Relaxed point defects in Y2TiO5 (Pnma)

Each is one defect in a periodic cell, named by the atoms that it adds and removes. Nearby atoms may have rearranged, and its site needn't be the most stable one. Unless it was free, the lattice is the bulk crystal's, which may come from another functional.

One interstitial Ni atom (NiO60Ti12Y24, charge +2, atomic moments summing to 1.9 μB), loosely relaxed in r2SCAN:
97
Lattice="10.3399 0 0 0 11.0615 0 0 0 11.2424" pbc="T T T"
Ni 1.135 10.14 0.235
O 2.15 0.743 0.488
O 2.359 4.61 0.506
O 2.149 8.476 0.488
Y 3.822 2.798 0.677
Y 3.82 6.424 0.676
Y 3.945 10.14 0.73
O 5.098 0.936 1.185
O 5.115 4.611 1.181
O 5.099 8.283 1.185
O 7.892 0.919 1.297
Ti 8.568 2.77 1.34
O 7.937 4.611 1.302
Ti 8.568 6.451 1.34
O 7.891 8.302 1.297
Ti 8.482 10.14 1.329
O 10.285 10.141 1.682
O 10.301 2.759 1.764
O 10.3 6.461 1.765
Y 1.21 4.61 2.519
Y 1.217 0.986 2.63
O 2.56 2.756 2.58
O 2.56 6.465 2.58
Y 1.216 8.233 2.63
O 2.49 10.14 2.623
O 7.722 2.763 3.036
O 7.722 6.458 3.036
O 7.715 10.141 3.048
Y 6.388 0.937 3.138
Y 6.405 4.61 3.125
Y 6.389 8.283 3.138
O 5.108 10.14 3.812
O 5.141 2.778 3.885
O 5.14 6.443 3.885
O 2.769 0.936 4.346
Ti 3.411 2.781 4.305
O 2.762 4.61 4.307
Ti 3.41 6.439 4.305
O 2.767 8.282 4.346
Ti 3.386 10.14 4.293
O 10.29 0.913 4.461
O 10.309 4.61 4.45
O 10.289 8.307 4.462
Y 8.958 2.774 4.985
Y 8.957 6.445 4.986
Y 8.936 10.142 5.01
O 7.508 0.923 5.131
O 7.522 4.61 5.126
O 7.508 8.298 5.133
O 2.88 2.785 6.126
O 2.88 6.434 6.126
O 2.869 10.14 6.12
Y 1.42 0.928 6.265
Y 1.424 4.61 6.272
Y 1.42 8.291 6.265
O 0.082 2.768 6.808
O 0.083 6.452 6.809
O 0.076 10.141 6.803
O 7.612 2.771 6.92
Ti 6.982 4.61 6.945
O 7.611 6.45 6.92
O 7.598 10.141 6.926
Ti 6.98 0.933 6.953
Ti 6.979 8.288 6.953
O 5.244 4.61 7.344
O 5.248 0.925 7.369
O 5.247 8.295 7.37
Y 4.035 2.789 8.12
Y 4.035 6.43 8.12
Y 4.031 10.141 8.103
O 2.701 0.934 8.181
O 2.701 8.286 8.18
O 2.672 4.609 8.255
O 7.831 0.928 8.655
Y 9.151 2.78 8.716
O 7.825 4.61 8.653
Y 9.151 6.44 8.717
O 7.832 8.292 8.654
Y 9.134 10.142 8.68
O 0.085 0.932 9.444
O 0.084 8.289 9.444
O 0.083 4.61 9.517
Ti 1.82 1.012 9.803
Ti 1.82 8.208 9.802
Ti 1.81 4.609 9.932
O 2.323 10.141 9.914
O 2.468 2.757 10.002
O 2.466 6.461 10.001
O 5.251 2.777 10.073
O 5.251 6.443 10.073
O 5.214 10.142 10.086
Y 6.595 0.951 10.578
Y 6.618 4.609 10.597
Y 6.595 8.271 10.577
O 8.024 10.141 10.749
O 8.044 2.763 10.751
O 8.044 6.458 10.751

One interstitial Ni atom (NiO60Ti12Y24, charge +4, atomic moments summing to 1.8 μB), loosely relaxed in r2SCAN:
97
Lattice="10.3399 0 0 0 11.0615 0 0 0 11.2424" pbc="T T T"
O 2.296 0.941 0.499
O 2.301 4.597 0.502
O 2.319 8.296 0.505
Y 3.779 2.769 0.697
Y 3.77 6.421 0.69
Y 3.779 10.165 0.688
O 8.043 8.297 1.15
O 5.111 0.932 1.174
O 7.914 0.893 1.225
O 5.114 4.599 1.174
O 7.915 4.637 1.226
O 5.143 8.297 1.159
Ti 8.562 2.765 1.308
Ti 8.583 6.346 1.465
Ti 8.586 10.247 1.467
O 10.284 2.764 1.738
O 10.285 6.436 1.908
O 10.286 10.159 1.915
Y 1.206 0.951 2.566
O 2.548 2.767 2.609
Y 1.207 4.584 2.56
O 2.551 6.446 2.609
Y 1.232 8.295 2.586
O 2.555 10.14 2.607
O 7.691 2.764 2.967
O 7.64 6.519 3.023
O 7.638 10.073 3.022
Y 6.329 0.939 3.129
Y 6.332 4.59 3.129
Y 6.232 8.296 3.217
O 5.126 2.765 3.893
O 5.119 6.414 3.916
O 5.12 10.176 3.923
O 2.748 0.931 4.345
Ti 3.392 2.764 4.316
Ti 3.388 6.416 4.314
O 2.815 8.296 4.341
Ti 3.389 10.176 4.323
O 10.276 0.937 4.448
O 2.75 4.6 4.352
O 10.276 4.593 4.446
O 10.304 8.297 4.451
Y 8.928 2.764 4.969
Y 8.947 6.459 4.954
Y 8.945 10.134 4.955
O 7.488 0.925 5.104
O 7.488 4.605 5.106
O 7.478 8.295 5.128
O 2.847 2.765 6.133
O 2.862 6.457 6.137
O 2.856 10.141 6.137
Y 1.408 8.299 6.249
Y 1.387 0.945 6.269
Y 1.379 4.579 6.269
O 0.082 10.134 6.749
O 0.037 2.766 6.799
O 0.084 6.457 6.751
Ti 6.951 0.928 6.928
O 7.578 2.765 6.934
Ti 6.95 4.604 6.93
O 7.607 6.446 6.891
O 7.605 10.146 6.891
Ti 6.976 8.296 6.958
O 5.223 0.916 7.363
O 5.222 4.617 7.368
O 5.261 8.295 7.488
Y 4.007 2.764 8.084
Y 3.978 6.442 8.12
Y 3.978 10.153 8.111
O 2.644 0.944 8.235
O 2.641 4.579 8.236
O 2.63 8.299 8.23
Y 9.171 6.384 8.56
Y 9.169 10.208 8.559
O 7.789 0.896 8.667
Y 9.135 2.766 8.723
O 7.79 4.635 8.667
O 7.855 8.296 8.653
O 0.057 0.919 9.441
O 0.057 4.612 9.45
O 0.029 8.294 9.559
Ti 1.771 0.908 9.903
Ti 1.771 4.623 9.917
Ti 1.846 8.294 9.939
O 2.384 2.765 9.977
O 2.459 6.457 9.962
O 2.455 10.137 9.97
O 5.217 2.766 10.063
O 5.286 6.433 10.083
O 5.287 10.158 10.081
Y 6.366 8.295 10.465
Y 6.518 1 10.559
Y 6.52 4.532 10.559
O 7.993 2.765 10.74
O 8.455 6.626 10.748
O 8.462 9.967 10.749
Ni 9.144 8.295 10.943

One interstitial Ni atom (NiO60Ti12Y24), relaxed in r2SCAN:
97
Lattice="10.3399 0 0 0 11.0615 0 0 0 11.2424" pbc="T T T"
Ni 0.216 9.238 0.147
O 2.332 0.914 0.486
O 2.329 4.605 0.491
O 2.306 8.336 0.491
Y 3.766 2.764 0.637
Y 3.777 6.441 0.648
Y 3.779 10.147 0.638
O 5.121 0.931 1.174
O 5.116 4.619 1.176
O 5.081 8.288 1.173
Ti 8.521 10.103 1.235
O 7.938 0.925 1.266
Ti 8.562 2.761 1.319
O 7.924 4.619 1.296
Ti 8.556 6.466 1.325
O 7.824 8.285 1.273
O 10.298 2.762 1.732
O 10.319 10.133 1.738
O 10.283 6.425 1.789
Y 1.213 0.924 2.518
Y 1.205 4.599 2.513
O 2.541 2.759 2.583
O 2.551 6.439 2.588
Y 1.226 8.252 2.583
O 2.532 10.13 2.599
O 7.714 2.763 3.021
O 7.711 6.464 3.03
O 7.737 10.128 3.023
Y 6.409 0.909 3.087
Y 6.388 4.608 3.099
Y 6.377 8.307 3.101
O 5.134 2.761 3.873
O 5.139 6.441 3.889
O 5.134 10.151 3.869
O 2.76 0.924 4.317
Ti 3.401 2.76 4.283
O 2.759 4.6 4.315
Ti 3.407 6.435 4.292
O 2.788 8.284 4.333
Ti 3.398 10.145 4.281
O 10.293 0.915 4.436
O 10.297 4.614 4.447
O 10.295 8.289 4.455
Y 8.946 2.768 4.971
Y 8.941 6.451 4.978
Y 8.932 10.139 4.972
O 7.51 0.926 5.121
O 7.508 4.612 5.117
O 7.504 8.296 5.129
O 2.849 2.764 6.106
O 2.855 6.435 6.107
O 2.845 10.146 6.099
Y 1.407 0.919 6.263
Y 1.413 4.605 6.259
Y 1.42 8.3 6.25
O 0.061 2.768 6.792
O 0.071 6.47 6.825
O 0.055 10.128 6.819
Ti 6.962 0.931 6.943
O 7.603 2.774 6.907
Ti 6.967 4.61 6.94
O 7.605 6.449 6.916
O 7.581 10.149 6.919
Ti 6.977 8.297 6.953
O 5.227 0.934 7.348
O 5.23 4.606 7.335
O 5.245 8.287 7.374
Y 3.968 2.766 8.124
Y 3.985 6.439 8.114
Y 3.981 10.144 8.111
O 2.645 0.927 8.197
O 2.646 4.607 8.207
O 2.649 8.287 8.16
O 7.812 0.945 8.642
O 7.819 4.619 8.646
O 7.847 8.292 8.643
Y 9.147 2.775 8.72
Y 9.138 6.446 8.737
Y 9.123 10.168 8.751
O 0.061 0.948 9.468
O 0.062 4.611 9.507
O 0.036 8.367 9.688
Ti 1.794 0.897 9.901
O 2.422 2.756 9.94
Ti 1.798 4.589 9.91
O 2.448 6.442 9.944
Ti 1.855 8.267 9.884
O 2.481 10.139 9.907
O 5.197 10.145 10.042
O 5.215 2.787 10.05
O 5.224 6.44 10.05
Y 6.55 0.944 10.585
Y 6.583 4.612 10.598
Y 6.536 8.292 10.569
O 8.014 2.781 10.738
O 8.016 6.451 10.738
O 7.86 10.158 10.701

One interstitial Ni atom (NiO60Ti12Y24, charge +1, atomic moments summing to 1 μB), loosely relaxed in r2SCAN:
97
Lattice="10.3399 0 0 0 11.0615 0 0 0 11.2424" pbc="T T T"
Ni 1.199 10.143 0.264
O 2.214 0.879 0.497
O 2.322 4.609 0.492
O 2.213 8.344 0.497
Y 3.769 2.781 0.653
Y 3.769 6.439 0.653
Y 3.903 10.142 0.71
O 5.105 0.937 1.185
O 5.098 4.61 1.18
O 5.105 8.283 1.184
O 7.908 0.922 1.294
Ti 8.558 2.771 1.336
O 7.913 4.611 1.301
Ti 8.557 6.45 1.336
O 7.907 8.298 1.294
Ti 8.521 10.141 1.321
O 10.302 10.141 1.707
O 10.288 2.767 1.765
O 10.288 6.453 1.766
Y 1.204 4.61 2.519
Y 1.216 0.975 2.599
O 2.549 2.771 2.595
O 2.55 6.45 2.594
Y 1.215 8.246 2.599
O 2.509 10.141 2.619
O 7.702 2.766 3.029
O 7.703 6.455 3.03
O 7.719 10.14 3.036
Y 6.384 0.928 3.125
Y 6.376 4.61 3.115
Y 6.384 8.291 3.125
O 5.114 10.14 3.833
O 5.136 2.769 3.899
O 5.135 6.451 3.9
O 2.761 0.932 4.342
Ti 3.403 2.776 4.307
O 2.757 4.611 4.328
Ti 3.402 6.446 4.308
O 2.759 8.288 4.342
Ti 3.387 10.14 4.3
O 10.294 4.609 4.442
O 10.286 0.915 4.459
O 10.286 8.303 4.46
Y 8.941 2.77 4.976
Y 8.941 6.448 4.977
Y 8.933 10.14 5.004
O 7.5 0.919 5.128
O 7.507 4.609 5.122
O 7.5 8.301 5.128
O 2.857 2.772 6.124
O 2.856 6.448 6.126
O 2.856 10.14 6.122
Y 1.412 0.924 6.279
Y 1.409 4.61 6.273
Y 1.411 8.296 6.28
O 0.059 2.773 6.79
O 0.059 6.446 6.791
O 0.065 10.141 6.802
O 7.592 2.767 6.912
Ti 6.958 4.609 6.941
O 7.591 6.451 6.912
O 7.597 10.141 6.925
Ti 6.964 0.925 6.952
Ti 6.965 8.294 6.952
O 5.222 4.609 7.341
O 5.231 0.921 7.357
O 5.231 8.298 7.357
Y 3.997 2.776 8.123
Y 3.997 6.443 8.124
Y 4.005 10.141 8.124
O 2.679 0.915 8.203
O 2.655 4.61 8.223
O 2.679 8.305 8.204
O 7.793 4.609 8.65
O 7.808 0.927 8.654
Y 9.131 2.78 8.707
Y 9.132 6.44 8.708
O 7.81 8.293 8.654
Y 9.14 10.141 8.706
O 0.062 0.963 9.399
O 0.062 8.259 9.399
O 0.058 4.61 9.491
Ti 1.783 0.987 9.85
Ti 1.789 4.61 9.907
Ti 1.783 8.235 9.851
O 2.45 2.773 9.953
O 2.448 6.448 9.954
O 2.39 10.142 9.976
O 5.236 2.768 10.069
O 5.236 6.453 10.069
O 5.226 10.14 10.077
Y 6.587 0.937 10.585
Y 6.585 4.61 10.602
Y 6.588 8.282 10.584
O 8.027 2.767 10.749
O 8.028 6.453 10.749
O 8.02 10.141 10.748

One interstitial Ni atom (NiO60Ti12Y24, charge +3, atomic moments summing to 0.9 μB), loosely relaxed in r2SCAN:
97
Lattice="10.3399 0 0 0 11.0615 0 0 0 11.2424" pbc="T T T"
Ni 1.217 10.141 0.316
O 1.869 0.757 0.497
O 2.366 4.609 0.502
O 1.871 8.463 0.497
Y 3.848 2.842 0.691
Y 3.847 6.378 0.691
Y 4.008 10.141 0.773
O 5.064 0.941 1.166
O 5.125 4.61 1.18
O 5.064 8.278 1.166
O 7.884 0.914 1.286
Ti 8.563 2.775 1.339
O 7.928 4.611 1.296
Ti 8.561 6.447 1.338
O 7.883 8.308 1.286
Ti 8.497 10.141 1.311
O 10.323 10.14 1.68
O 10.286 2.771 1.797
O 10.285 6.451 1.796
Y 1.206 4.611 2.522
O 2.558 2.743 2.575
O 2.558 6.478 2.574
O 2.494 10.141 2.584
Y 1.175 1.002 2.69
Y 1.174 8.218 2.691
O 7.711 2.763 3.028
O 7.711 6.458 3.029
O 7.731 10.141 3.031
Y 6.393 0.938 3.136
Y 6.402 4.611 3.135
Y 6.392 8.283 3.136
O 5.092 10.141 3.761
O 5.129 2.768 3.872
O 5.129 6.453 3.872
Ti 3.406 2.775 4.309
O 2.767 4.611 4.312
Ti 3.405 6.446 4.31
Ti 3.377 10.14 4.279
O 2.748 0.929 4.352
O 10.314 4.61 4.449
O 2.746 8.291 4.352
O 10.273 0.91 4.5
O 10.271 8.311 4.501
Y 8.958 2.784 4.979
Y 8.958 6.436 4.979
Y 8.919 10.141 5.017
O 7.5 0.926 5.116
O 7.513 4.61 5.116
O 7.5 8.295 5.117
O 2.875 2.772 6.139
O 2.875 6.449 6.139
O 2.886 10.14 6.114
Y 1.411 0.92 6.292
Y 1.419 4.61 6.277
Y 1.411 8.299 6.292
O 0.081 2.779 6.8
O 0.081 6.441 6.801
O 0.065 10.141 6.793
Ti 6.975 0.95 6.931
O 7.609 2.777 6.902
Ti 6.964 4.609 6.933
O 7.609 6.442 6.903
Ti 6.974 8.269 6.931
O 7.554 10.141 6.915
O 5.238 0.959 7.325
O 5.227 4.609 7.349
O 5.238 8.26 7.326
Y 4.14 10.14 8.028
Y 4.03 2.785 8.121
Y 4.029 6.434 8.12
O 2.723 0.849 8.225
O 2.723 8.37 8.226
O 2.666 4.609 8.281
O 7.806 0.934 8.642
O 7.807 4.61 8.639
O 7.807 8.286 8.641
Y 9.098 10.141 8.645
Y 9.134 2.786 8.692
Y 9.135 6.433 8.692
O 0.077 0.934 9.313
O 0.078 8.286 9.313
O 0.068 4.609 9.519
Ti 1.772 1.025 9.777
Ti 1.772 8.193 9.777
Ti 1.789 4.608 9.936
O 2.438 2.734 10.022
O 2.436 6.482 10.022
O 5.241 2.784 10.075
O 5.24 6.436 10.074
O 2.324 10.141 10.119
O 5.213 10.141 10.079
Y 6.6 0.961 10.562
Y 6.634 4.611 10.581
Y 6.6 8.26 10.561
O 8.05 2.761 10.744
O 8.05 6.461 10.743
O 8.039 10.141 10.739
